Relaxed structures: C2/m Nb6C5(021) on Fm-3m Cu(111)

2 cells of Nb6C5(021) on 14 of Cu(111), with [11-2] along [11-2]; the film is strained by +4.8% and −3.9% in the plane and −0.2% along its normal. The learned potential PET-MAD placed the film on the substrate, for up to three pairs of terminations. DFT then relaxed up to 6 Å on each side of the interface, with the rest of the substrate held and the rest of the film rigid, and the same atoms of each slab alone.

The interface (40 C, 84 Cu and 48 Nb atoms), relaxed in r2SCAN+rVV10:
172
Lattice="-7.5718 -4.3716 0 2.5239 -8.7432 0 0 0 38.4" pbc="T T F"
Cu -5.047 -10.205 6.734
Cu -2.523 -10.205 6.734
Cu -6.309 -8.019 6.734
Cu -3.785 -8.019 6.734
Cu -1.261 -8.019 6.734
Cu 1.262 -8.019 6.734
Cu -5.047 -5.834 6.734
Cu -2.523 -5.834 6.734
Cu 0.001 -5.834 6.734
Cu -6.309 -3.648 6.734
Cu -3.785 -3.648 6.734
Cu -1.261 -3.648 6.734
Cu -2.523 -1.462 6.734
Cu 0.001 -1.462 6.734
Cu -5.048 -11.663 8.762
Cu -3.786 -9.477 8.762
Cu -1.262 -9.477 8.762
Cu -5.048 -7.291 8.762
Cu -2.524 -7.291 8.762
Cu 0 -7.291 8.762
Cu -6.31 -5.106 8.762
Cu -3.786 -5.105 8.762
Cu -1.262 -5.105 8.762
Cu 1.262 -5.106 8.762
Cu -5.048 -2.92 8.762
Cu -2.524 -2.92 8.762
Cu 0 -2.92 8.762
Cu -1.262 -0.734 8.762
Cu -3.781 -10.927 10.794
Cu -5.043 -8.741 10.794
Cu -2.519 -8.741 10.794
Cu 0.005 -8.741 10.794
Cu -6.305 -6.555 10.794
Cu -3.781 -6.555 10.794
Cu -1.257 -6.555 10.794
Cu 1.267 -6.555 10.794
Cu -7.567 -4.369 10.794
Cu -5.043 -4.369 10.794
Cu -2.519 -4.369 10.794
Cu 0.005 -4.369 10.794
Cu -3.781 -2.184 10.794
Cu -1.257 -2.184 10.794
Cu -5.064 -10.181 12.848
Cu -2.53 -10.203 12.849
Cu -6.385 -8.042 12.804
Cu -3.767 -8.038 12.8
Cu -1.234 -8.023 12.822
Cu -5.025 -5.824 12.786
Cu -2.513 -5.824 12.837
Cu -6.335 -3.658 12.844
Cu -3.78 -3.601 12.815
Cu 1.258 -8.024 12.855
Cu -0.032 -5.854 12.885
Cu -1.274 -3.64 12.904
Cu -2.51 -1.455 12.881
Cu -0.01 -1.477 12.907
Cu -5.113 -7.379 14.662
Cu -2.478 -7.317 14.805
Cu -3.726 -4.969 14.794
Cu -2.601 -11.68 14.868
Cu -5.067 -11.591 14.852
Cu -3.77 -9.488 14.935
Cu -1.272 -9.439 14.876
Cu -6.184 -5.203 14.858
Cu 1.193 -5.122 14.908
Cu 1.276 -9.425 14.984
Cu 0.007 -7.295 14.982
Cu -1.275 -5.057 14.985
Cu -2.497 -2.859 14.974
Cu 0.016 -2.892 15.069
Cu -3.951 -6.552 16.44
Cu -7.27 -4.281 16.698
Cu -1.482 -10.856 16.791
Cu -5.142 -8.629 16.792
Cu -1.39 -6.548 16.954
Cu 1.283 -6.525 17.024
Cu -4.947 -4.339 17.027
Cu -0.299 -8.752 17.11
Cu -2.516 -4.287 17.095
Cu -0.035 -4.342 17.129
Cu -1.266 -2.093 17.107
Cu -2.765 -8.734 17.182
Cu -6.332 -6.465 17.62
Cu -3.738 -10.984 18.157
Nb 1.663 -8.715 18.846
Nb -3.475 -6.492 18.8
C 1.818 -6.661 18.94
C -3.338 -4.463 18.906
Nb -5.706 -8.932 19.324
Nb -3.196 -2.375 19.275
C -0.387 -8.877 19.398
C -5.477 -6.706 19.459
Nb -0.383 -6.718 19.475
Nb -5.413 -4.552 19.704
C -2.64 -11.149 20.024
C -0.109 -4.623 20.019
Nb -2.395 -8.966 20.327
Nb 0.088 -2.44 20.358
C -2.394 -6.824 20.604
C -7.462 -4.647 20.674
Nb -2.062 -4.702 20.847
Nb -4.587 -11.249 20.875
C -4.661 -9.09 21.2
C -2.144 -2.538 21.176
Nb 0.496 -9.2 21.479
Nb -4.548 -7.01 21.495
Nb 0.77 -4.793 22.167
Nb -4.277 -2.605 22.161
C -1.63 -9.268 22.335
C -6.68 -7.091 22.356
Nb -1.64 -7.128 22.664
Nb -6.688 -4.945 22.691
C -3.861 -11.53 22.94
C -1.342 -4.979 22.915
Nb -3.806 -9.383 23.138
Nb -1.293 -2.831 23.131
C -3.603 -7.218 23.52
C -1.09 -0.665 23.516
Nb 1.645 -7.232 23.891
Nb -3.397 -5.047 23.891
C -5.879 -9.464 24.116
C -3.355 -2.906 24.116
Nb -0.543 -9.495 24.341
Nb -5.591 -7.31 24.341
C -0.554 -7.334 24.68
C -5.602 -5.148 24.68
Nb -2.962 -11.819 24.918
Nb -0.438 -5.261 24.918
Nb -2.703 -7.427 25.605
Nb -0.179 -0.87 25.605
C -5.115 -11.91 25.843
C -2.591 -5.353 25.843
Nb -5.123 -9.748 26.179
Nb -2.599 -3.191 26.179
C 0.212 -9.784 26.406
C -4.836 -7.598 26.406
Nb 0.26 -7.635 26.636
Nb -4.788 -5.449 26.636
C 0.453 -5.459 26.992
C -4.595 -3.273 26.992
Nb -1.854 -9.85 27.384
Nb 0.67 -3.292 27.384
C -1.803 -7.704 27.595
C -6.851 -5.518 27.595
Nb -4.066 -12.116 27.839
Nb -1.542 -5.559 27.839
C -4.05 -9.949 28.172
C -1.526 -3.392 28.172
Nb -3.922 -7.848 28.357
Nb -1.398 -1.291 28.357
Nb 1.374 -5.671 29.012
Nb -3.674 -3.485 29.012
C -1.018 -10.118 29.343
C -6.066 -7.933 29.343
Nb -1.066 -7.967 29.666
Nb -6.114 -5.781 29.666
C -0.724 -5.837 29.931
C -5.771 -3.651 29.931
Nb -3.306 -10.22 30.115
Nb -0.782 -3.663 30.115
C -3.032 -8.069 30.528
C -0.508 -1.511 30.528
Nb 2.172 -8.089 30.622
Nb -2.876 -5.903 30.622
Nb -5.019 -8.069 31.149
Nb -2.495 -1.512 31.149
C -5.271 -10.316 31.167
C -2.747 -3.759 31.167
C 0.212 -8.146 31.539
C -4.836 -5.961 31.539
Nb 0.302 -6.167 31.719
Nb -4.746 -3.982 31.719

The strained slab of C2/m Nb6C5(021) alone (40 C and 48 Nb atoms), relaxed in r2SCAN+rVV10:
88
Lattice="-7.5718 -4.3716 0 2.5239 -8.7432 0 0 0 25.92" pbc="T T F"
Nb 1.569 -8.637 6.494
Nb -3.479 -6.451 6.494
C 1.697 -6.649 6.63
C -3.351 -4.464 6.63
C -0.432 -8.89 7.002
C -5.48 -6.704 7.002
Nb -5.715 -8.932 7.089
Nb -3.191 -2.374 7.089
Nb -0.313 -6.745 7.509
Nb -5.361 -4.559 7.509
C -2.639 -11.143 7.711
C -0.115 -4.586 7.711
Nb -2.39 -8.969 8.074
Nb 0.134 -2.412 8.074
C -2.435 -6.81 8.288
C -7.483 -4.625 8.288
Nb -4.611 -11.242 8.532
Nb -2.087 -4.685 8.532
C -4.663 -9.067 8.889
C -2.139 -2.51 8.889
Nb 0.512 -9.14 9.177
Nb -4.536 -6.954 9.177
Nb 0.76 -4.788 9.877
Nb -4.287 -2.602 9.877
C -1.649 -9.255 10.05
C -6.697 -7.069 10.05
Nb -1.638 -7.099 10.367
Nb -6.686 -4.914 10.367
C -3.877 -11.508 10.629
C -1.353 -4.951 10.629
Nb -3.835 -9.365 10.821
Nb -1.311 -2.807 10.821
C -3.615 -7.2 11.22
C -1.091 -0.642 11.22
Nb 1.644 -7.208 11.589
Nb -3.403 -5.022 11.589
C -5.891 -9.44 11.816
C -3.367 -2.883 11.816
Nb -0.555 -9.472 12.041
Nb -5.603 -7.286 12.041
C -0.566 -7.311 12.38
C -5.614 -5.125 12.38
Nb -2.974 -11.795 12.618
Nb -0.45 -5.238 12.618
Nb -2.715 -7.404 13.305
Nb -0.191 -0.846 13.305
C -5.127 -11.887 13.543
C -2.603 -5.33 13.543
Nb -5.135 -9.725 13.879
Nb -2.611 -3.167 13.879
C 0.2 -9.76 14.106
C -4.848 -7.574 14.106
Nb 0.248 -7.611 14.336
Nb -4.8 -5.425 14.336
C 0.441 -5.435 14.692
C -4.607 -3.25 14.692
Nb -1.866 -9.826 15.084
Nb 0.658 -3.269 15.084
C -1.815 -7.68 15.296
C -6.863 -5.494 15.296
Nb -4.078 -12.093 15.539
Nb -1.554 -5.535 15.539
C -4.062 -9.926 15.872
C -1.538 -3.368 15.872
Nb -3.934 -7.825 16.057
Nb -1.41 -1.267 16.057
Nb 1.362 -5.648 16.713
Nb -3.686 -3.462 16.713
C -1.03 -10.095 17.044
C -6.078 -7.909 17.044
Nb -1.078 -7.943 17.366
Nb -6.126 -5.758 17.366
C -0.736 -5.813 17.631
C -5.783 -3.628 17.631
Nb -3.318 -10.197 17.815
Nb -0.794 -3.639 17.815
C -3.044 -8.045 18.228
C -0.52 -1.488 18.228
Nb 2.16 -8.066 18.323
Nb -2.888 -5.88 18.323
Nb -5.031 -8.046 18.849
Nb -2.507 -1.489 18.849
C -5.283 -10.293 18.867
C -2.759 -3.735 18.867
C 0.2 -8.123 19.239
C -4.848 -5.937 19.239
Nb 0.29 -6.144 19.419
Nb -4.758 -3.958 19.419

The interface (40 C, 84 Cu and 48 Nb atoms), relaxed in r2SCAN+rVV10:
172
Lattice="-7.5718 -4.3716 0 2.5239 -8.7432 0 0 0 38.4" pbc="T T F"
Cu -5.047 -10.205 6.523
Cu -2.523 -10.205 6.523
Cu -6.309 -8.019 6.523
Cu -3.785 -8.019 6.523
Cu -1.261 -8.019 6.523
Cu 1.262 -8.019 6.523
Cu -5.047 -5.834 6.523
Cu -2.523 -5.834 6.523
Cu 0.001 -5.834 6.523
Cu -6.309 -3.648 6.523
Cu -3.785 -3.648 6.523
Cu -1.261 -3.648 6.523
Cu -2.523 -1.462 6.523
Cu 0.001 -1.462 6.523
Cu -5.048 -11.663 8.551
Cu -3.786 -9.477 8.551
Cu -1.262 -9.477 8.551
Cu -5.048 -7.291 8.551
Cu -2.524 -7.291 8.551
Cu 0 -7.291 8.551
Cu -6.31 -5.106 8.551
Cu -3.786 -5.105 8.551
Cu -1.262 -5.105 8.551
Cu 1.262 -5.106 8.551
Cu -5.048 -2.92 8.551
Cu -2.524 -2.92 8.551
Cu 0 -2.92 8.551
Cu -1.262 -0.734 8.551
Cu -3.781 -10.927 10.583
Cu -5.043 -8.741 10.583
Cu -2.519 -8.741 10.583
Cu 0.005 -8.741 10.583
Cu -6.305 -6.555 10.583
Cu -3.781 -6.555 10.583
Cu -1.257 -6.555 10.583
Cu 1.267 -6.555 10.583
Cu -7.567 -4.369 10.583
Cu -5.043 -4.369 10.583
Cu -2.519 -4.369 10.583
Cu 0.005 -4.369 10.583
Cu -3.781 -2.184 10.583
Cu -1.257 -2.184 10.583
Cu -5.036 -10.197 12.631
Cu -0.013 -10.18 12.633
Cu -6.305 -7.974 12.601
Cu -1.33 -8.04 12.59
Cu 1.288 -8.035 12.585
Cu 0.019 -5.818 12.578
Cu -3.796 -3.652 12.642
Cu -1.292 -3.662 12.632
Cu -6.283 -3.645 12.613
Cu -0.004 -1.462 12.636
Cu -2.551 -10.225 12.676
Cu -3.797 -8.017 12.686
Cu -5.031 -5.827 12.659
Cu -2.532 -5.847 12.697
Cu -0.046 -7.37 14.442
Cu -5.003 -11.687 14.61
Cu -6.311 -5.057 14.648
Cu 1.312 -4.972 14.582
Cu -0.091 -2.952 14.645
Cu -2.553 -2.846 14.63
Cu -1.331 -9.495 14.698
Cu -5.022 -7.231 14.749
Cu -1.14 -5.211 14.681
Cu -1.245 -0.748 14.718
Cu -3.799 -9.438 14.777
Cu -2.505 -7.278 14.826
Cu -3.766 -5.055 14.764
Cu -5.038 -2.926 14.784
Cu 1.098 -6.534 16.251
Cu -6.564 -6.461 16.53
Cu -2.233 -4.242 16.494
Cu -0.118 -8.592 16.55
Cu -3.897 -10.921 16.763
Cu -1.26 -10.9 16.844
Cu -5.05 -8.673 16.853
Cu -2.566 -8.688 16.924
Cu -3.763 -6.454 16.861
Cu -5.339 -4.376 16.921
Cu 0.098 -4.321 16.89
Cu 2.275 -8.721 16.952
Cu -1.262 -6.401 17.475
Cu -1.2 -2.215 18.003
Nb 1.592 -6.549 18.621
C -5.826 -8.836 18.692
Nb -3.364 -4.41 18.665
C -3.18 -2.288 18.727
Nb -5.771 -6.73 18.894
Nb -0.682 -8.912 18.999
C -5.388 -4.551 19.24
C -0.386 -6.736 19.311
Nb -2.745 -11.047 19.566
Nb -0.249 -4.493 19.666
C -2.67 -8.894 19.765
C -0.13 -2.323 19.805
Nb -7.34 -4.602 20.131
Nb -2.334 -6.819 20.18
C -4.873 -11.148 20.419
C -2.365 -4.61 20.494
Nb -4.719 -9.016 20.655
Nb -2.216 -2.468 20.697
Nb 0.558 -6.866 21.392
Nb -4.489 -4.689 21.381
C 0.648 -4.79 21.61
C -4.416 -2.613 21.578
Nb -1.849 -9.215 21.964
Nb 0.666 -2.644 21.962
C -6.619 -4.851 22.147
C -1.568 -7.045 22.168
Nb -4.049 -11.439 22.354
Nb -1.538 -4.889 22.408
C -3.843 -9.283 22.741
C -1.318 -2.723 22.763
Nb 1.407 -9.29 23.124
Nb -3.65 -7.109 23.128
C 1.455 -7.142 23.358
C -3.608 -4.958 23.364
Nb -5.82 -9.375 23.563
Nb -3.303 -2.817 23.58
C -0.789 -9.395 23.916
C -5.837 -7.209 23.916
Nb -0.673 -7.322 24.154
Nb -5.721 -5.137 24.154
Nb -2.938 -9.488 24.84
Nb -0.414 -2.931 24.84
C -2.826 -7.414 25.078
C -0.302 -0.857 25.078
Nb -5.358 -11.809 25.415
Nb -2.834 -5.252 25.415
C -5.071 -9.659 25.642
C -2.547 -3.102 25.642
Nb 0.025 -9.696 25.871
Nb -5.023 -7.51 25.871
C 0.224 -7.53 26.236
C -4.824 -5.344 26.236
Nb 0.425 -5.365 26.6
Nb -4.623 -3.179 26.6
C -2.061 -9.757 26.821
C 0.463 -3.199 26.821
Nb -1.761 -7.608 27.07
Nb -6.809 -5.422 27.07
C -4.289 -12.009 27.411
C -1.765 -5.452 27.411
Nb -4.154 -9.922 27.629
Nb -1.63 -3.365 27.629
Nb 1.143 -7.731 28.261
Nb -3.905 -5.545 28.261
C 1.269 -5.637 28.544
C -3.779 -3.451 28.544
Nb -1.297 -10.021 28.826
Nb -6.345 -7.835 28.826
C -0.989 -7.894 29.146
C -6.037 -5.708 29.146
Nb -0.995 -5.737 29.373
Nb -6.043 -3.551 29.373
C -3.247 -10.129 29.797
C -0.723 -3.572 29.797
Nb -3.095 -7.939 30.191
Nb -0.571 -1.382 30.191
Nb -5.346 -10.207 30.375
C 2.026 -7.963 30.388
C -3.022 -5.778 30.388
Nb -2.822 -3.65 30.375
C -0.18 -10.272 30.923
C -5.228 -8.086 30.923
Nb -0.12 -8.189 31.001
Nb -5.168 -6.004 31.001
Nb -2.114 -10.327 31.634
Nb 0.409 -3.77 31.634
C -2.06 -8.408 31.928
C 0.464 -1.85 31.928

The strained slab of C2/m Nb6C5(021) alone (40 C and 48 Nb atoms), relaxed in r2SCAN+rVV10:
88
Lattice="-7.5718 -4.3716 0 2.5239 -8.7432 0 0 0 26.88" pbc="T T F"
Nb 1.574 -6.51 6.808
Nb -3.474 -4.324 6.808
C -5.872 -8.845 6.881
C -3.348 -2.288 6.881
C -0.385 -6.709 7.337
C -5.432 -4.523 7.337
Nb -0.616 -8.951 7.372
Nb -5.664 -6.765 7.372
Nb -2.738 -11.06 7.866
Nb -0.214 -4.502 7.866
C -2.645 -8.886 7.962
C -0.121 -2.329 7.962
Nb -2.322 -6.792 8.341
Nb -7.37 -4.606 8.341
C -4.924 -11.152 8.574
C -2.4 -4.595 8.574
Nb -4.688 -8.998 8.804
Nb -2.164 -2.44 8.804
Nb 0.529 -6.86 9.548
Nb -4.519 -4.674 9.548
C 0.622 -4.78 9.781
C -4.426 -2.594 9.781
Nb -1.835 -9.187 10.126
Nb 0.689 -2.629 10.126
C -1.601 -7.006 10.326
C -6.649 -4.82 10.326
Nb -4.119 -11.417 10.538
Nb -1.595 -4.859 10.538
C -3.878 -9.26 10.92
C -1.354 -2.702 10.92
Nb 1.369 -9.276 11.294
Nb -3.679 -7.09 11.294
C 1.419 -7.117 11.529
C -3.629 -4.931 11.529
Nb -5.851 -9.348 11.739
Nb -3.327 -2.791 11.739
C -0.806 -9.37 12.085
C -5.854 -7.184 12.085
Nb -0.69 -7.297 12.323
Nb -5.738 -5.111 12.323
Nb -2.955 -9.463 13.01
Nb -0.431 -2.905 13.01
C -2.843 -7.388 13.248
C -0.319 -0.831 13.248
Nb -5.375 -11.784 13.584
Nb -2.851 -5.226 13.584
C -5.088 -9.633 13.811
C -2.564 -3.076 13.811
Nb 0.008 -9.67 14.041
Nb -5.04 -7.484 14.041
C 0.207 -7.505 14.406
C -4.841 -5.319 14.406
Nb 0.408 -5.339 14.77
Nb -4.64 -3.153 14.77
C -2.078 -9.731 14.99
C 0.446 -3.174 14.99
Nb -1.778 -7.582 15.239
Nb -6.826 -5.396 15.239
C -4.306 -11.983 15.58
C -1.782 -5.426 15.58
Nb -4.171 -9.896 15.798
Nb -1.647 -3.339 15.798
Nb 1.126 -7.705 16.431
Nb -3.922 -5.519 16.431
C 1.252 -5.612 16.713
C -3.796 -3.426 16.713
Nb -1.314 -9.995 16.996
Nb -6.362 -7.809 16.996
C -1.006 -7.868 17.315
C -6.054 -5.682 17.315
Nb -1.012 -5.711 17.542
Nb -6.06 -3.525 17.542
C -3.264 -10.103 17.967
C -0.74 -3.546 17.967
Nb -3.112 -7.913 18.36
Nb -0.588 -1.356 18.36
Nb -5.363 -10.181 18.545
Nb -2.839 -3.624 18.545
C 2.009 -7.938 18.558
C -3.039 -5.752 18.558
C -0.197 -10.246 19.093
C -5.245 -8.061 19.093
Nb -0.137 -8.164 19.171
Nb -5.185 -5.978 19.171
Nb -2.131 -10.301 19.803
Nb 0.392 -3.744 19.803
C -2.077 -8.382 20.098
C 0.447 -1.825 20.098

The interface (40 C, 84 Cu and 48 Nb atoms), relaxed in r2SCAN+rVV10:
172
Lattice="-7.5718 -4.3716 0 2.5239 -8.7432 0 0 0 38.4" pbc="T T F"
Cu -5.047 -10.205 6.68
Cu -2.523 -10.205 6.68
Cu -6.309 -8.019 6.68
Cu -3.785 -8.019 6.68
Cu -1.261 -8.019 6.68
Cu 1.262 -8.019 6.68
Cu -5.047 -5.834 6.68
Cu -2.523 -5.834 6.68
Cu 0.001 -5.834 6.68
Cu -6.309 -3.648 6.68
Cu -3.785 -3.648 6.68
Cu -1.261 -3.648 6.68
Cu -2.523 -1.462 6.68
Cu 0.001 -1.462 6.68
Cu -5.048 -11.663 8.707
Cu -3.786 -9.477 8.707
Cu -1.262 -9.477 8.707
Cu -5.048 -7.291 8.707
Cu -2.524 -7.291 8.707
Cu 0 -7.291 8.707
Cu -6.31 -5.106 8.707
Cu -3.786 -5.105 8.707
Cu -1.262 -5.105 8.707
Cu 1.262 -5.106 8.707
Cu -5.048 -2.92 8.707
Cu -2.524 -2.92 8.707
Cu 0 -2.92 8.707
Cu -1.262 -0.734 8.707
Cu -3.781 -10.927 10.74
Cu -5.043 -8.741 10.74
Cu -2.519 -8.741 10.74
Cu 0.005 -8.741 10.74
Cu -6.305 -6.555 10.74
Cu -3.781 -6.555 10.74
Cu -1.257 -6.555 10.74
Cu 1.267 -6.555 10.74
Cu -7.567 -4.369 10.74
Cu -5.043 -4.369 10.74
Cu -2.519 -4.369 10.74
Cu 0.005 -4.369 10.74
Cu -3.781 -2.184 10.74
Cu -1.257 -2.184 10.74
Cu -3.821 -12.384 12.766
Cu -5.056 -10.193 12.789
Cu -2.497 -10.222 12.751
Cu -6.314 -8.007 12.756
Cu -3.76 -8.013 12.776
Cu -1.269 -7.994 12.805
Cu 1.251 -8.008 12.815
Cu -5.038 -5.807 12.774
Cu -0.032 -5.823 12.79
Cu -3.781 -3.651 12.806
Cu -1.269 -3.674 12.819
Cu -2.504 -1.471 12.769
Cu -0.001 -1.463 12.775
Cu -2.537 -5.842 12.859
Cu -3.664 -9.501 14.745
Cu -5.024 -7.268 14.731
Cu -1.217 -9.453 14.767
Cu -6.301 -5.087 14.787
Cu 1.195 -5.081 14.771
Cu -5.135 -2.971 14.789
Cu -2.498 -2.921 14.85
Cu -0.023 -2.927 14.814
Cu -1.227 -0.746 14.828
Cu -5.061 -11.575 14.869
Cu -0.008 -7.222 14.851
Cu -3.799 -5.042 14.919
Cu -2.506 -7.321 15.002
Cu -1.324 -5.132 14.993
Cu -4.953 -8.851 16.538
Cu -1.412 -10.965 16.62
Cu 0.068 -8.711 16.734
Cu -6.397 -6.522 16.716
Cu -4.993 -13.034 16.787
Cu -3.88 -6.532 16.83
Cu 1.293 -6.469 17
Cu -0.011 -4.356 16.953
Cu -1.253 -2.178 17.012
Cu -3.776 -10.877 17.153
Cu -2.537 -4.29 17.178
Cu -1.259 -6.536 17.287
Cu -5.066 -4.326 17.3
Cu -2.7 -8.602 17.683
C -5.45 -6.009 18.343
C -0.72 -8.231 18.402
Nb -0.675 -10.31 18.837
Nb -5.597 -8.067 18.766
Nb 1.468 -8.072 19.28
Nb -3.497 -5.86 19.374
C -1.136 -1.39 19.418
C -3.639 -7.944 19.557
Nb -1.191 -3.522 19.877
C -4.016 -12.216 20.04
Nb -3.74 -10.089 19.956
C -1.427 -5.657 20.065
Nb -6.536 -5.621 20.143
Nb -1.508 -7.822 20.244
C 0.835 -3.414 20.617
C -1.716 -9.985 20.695
Nb 0.562 -5.598 21.003
Nb -4.502 -3.425 21.02
C 0.576 -7.743 21.223
C -4.487 -5.556 21.243
Nb 0.274 -9.871 21.552
Nb -4.784 -7.679 21.558
C -4.735 -9.868 21.846
C -2.196 -3.302 21.818
Nb -4.896 -11.949 22.094
Nb -2.339 -5.365 22.111
Nb -0.065 -3.201 22.73
Nb -2.589 -9.781 22.76
C -0.195 -5.292 22.977
C -5.249 -3.119 22.987
Nb -0.187 -7.446 23.32
Nb -5.239 -5.262 23.319
C -0.484 -9.597 23.57
C -5.54 -7.412 23.573
Nb -5.59 -9.56 23.775
Nb -3.05 -3 23.771
C 1.779 -7.361 24.154
C -3.268 -5.176 24.154
Nb -3.467 -7.338 24.52
Nb -0.943 -0.781 24.52
C -3.514 -9.487 24.75
C -0.99 -2.929 24.75
Nb -3.802 -11.641 24.975
Nb -1.278 -5.083 24.975
C -1.267 -7.245 25.314
C -6.315 -5.059 25.314
Nb -1.383 -9.318 25.552
Nb -6.431 -7.132 25.552
Nb 0.882 -7.152 26.239
Nb -4.166 -4.966 26.239
C 0.77 -9.226 26.477
C -4.278 -7.04 26.477
Nb -4.281 -9.207 26.82
Nb -1.757 -2.65 26.82
C -4.561 -11.36 27.031
C -2.037 -4.803 27.031
Nb -2.096 -6.96 27.27
Nb -7.144 -4.774 27.27
C -2.29 -9.125 27.639
C 0.234 -2.567 27.639
Nb -2.51 -11.283 27.99
Nb 0.013 -4.726 27.99
C -0.016 -6.891 28.241
C -5.064 -4.705 28.241
Nb -0.275 -9.064 28.416
Nb -5.322 -6.878 28.416
C -5.358 -9.031 28.787
C -2.834 -2.474 28.787
Nb -5.444 -11.122 29.003
Nb -2.92 -4.565 29.003
Nb -3.125 -8.884 29.734
Nb -0.601 -2.326 29.734
C -3.354 -11.015 29.986
C -0.831 -4.458 29.986
Nb -0.727 -6.656 30.203
Nb -5.775 -4.47 30.203
C -1.045 -8.758 30.615
C -6.093 -6.572 30.615
Nb -6.195 -8.755 30.668
Nb -3.671 -2.198 30.668
C 1.207 -6.599 31.179
C -3.84 -4.413 31.179
Nb 0.915 -8.826 31.277
Nb -4.132 -6.64 31.277
C -4.283 -8.748 31.676
C -1.759 -2.19 31.676
Nb -4.402 -10.765 31.779
Nb -1.878 -4.207 31.779

The strained slab of C2/m Nb6C5(021) alone (40 C and 48 Nb atoms), relaxed in r2SCAN+rVV10:
88
Lattice="-7.5718 -4.3716 0 2.5239 -8.7432 0 0 0 26.88" pbc="T T F"
C -0.463 -8.291 6.763
C -5.51 -6.105 6.763
Nb -0.56 -10.228 7.089
Nb -5.608 -8.042 7.089
Nb 1.445 -8.077 7.697
Nb -3.602 -5.891 7.697
C -3.678 -7.969 7.784
C -1.154 -1.411 7.784
C -3.991 -12.198 8.298
Nb -3.764 -10.082 8.331
C -1.467 -5.64 8.298
Nb -1.24 -3.525 8.331
Nb -1.508 -7.816 8.483
Nb -6.556 -5.63 8.482
C -1.677 -9.992 8.906
C 0.847 -3.435 8.906
Nb 0.533 -5.612 9.327
Nb -4.514 -3.426 9.328
C 0.548 -7.754 9.555
C -4.5 -5.569 9.555
Nb 0.255 -9.882 9.876
Nb -4.793 -7.696 9.876
C -4.756 -9.882 10.164
C -2.232 -3.325 10.164
Nb -4.886 -11.973 10.43
Nb -2.362 -5.416 10.43
Nb -2.594 -9.776 11.055
Nb -0.07 -3.218 11.055
C -0.209 -5.311 11.303
C -5.257 -3.125 11.303
Nb -0.201 -7.465 11.63
Nb -5.249 -5.279 11.629
C -0.499 -9.613 11.892
C -5.546 -7.427 11.892
Nb -5.591 -9.574 12.097
Nb -3.067 -3.017 12.097
C 1.774 -7.378 12.472
C -3.274 -5.192 12.472
Nb -3.472 -7.355 12.838
Nb -0.948 -0.797 12.838
C -3.519 -9.503 13.069
C -0.995 -2.946 13.069
Nb -3.807 -11.657 13.293
Nb -1.283 -5.1 13.293
C -1.272 -7.261 13.632
C -6.32 -5.075 13.632
Nb -1.388 -9.334 13.87
Nb -6.436 -7.148 13.87
Nb 0.877 -7.168 14.557
Nb -4.171 -4.982 14.557
C 0.765 -9.242 14.795
C -4.283 -7.057 14.795
Nb -4.287 -9.224 15.138
Nb -1.763 -2.666 15.138
C -4.566 -11.377 15.35
C -2.042 -4.819 15.35
Nb -2.101 -6.976 15.589
Nb -7.149 -4.791 15.589
C -2.295 -9.141 15.958
C 0.229 -2.584 15.958
Nb -2.516 -11.299 16.308
Nb 0.008 -4.742 16.308
C -0.021 -6.908 16.559
C -5.069 -4.722 16.559
Nb -0.28 -9.081 16.734
Nb -5.327 -6.895 16.734
C -5.363 -9.047 17.106
C -2.839 -2.49 17.106
Nb -5.449 -11.139 17.321
Nb -2.925 -4.582 17.321
Nb -3.13 -8.9 18.052
Nb -0.606 -2.343 18.052
C -3.359 -11.031 18.304
C -0.836 -4.474 18.304
Nb -0.732 -6.672 18.521
Nb -5.78 -4.487 18.521
C -1.05 -8.774 18.933
C -6.098 -6.588 18.933
Nb -6.2 -8.771 18.986
Nb -3.676 -2.214 18.986
C 1.202 -6.615 19.498
C -3.846 -4.43 19.498
Nb 0.91 -8.842 19.595
Nb -4.137 -6.656 19.595
C -4.288 -8.764 19.994
C -1.764 -2.207 19.994
Nb -4.407 -10.781 20.097
Nb -1.883 -4.224 20.097
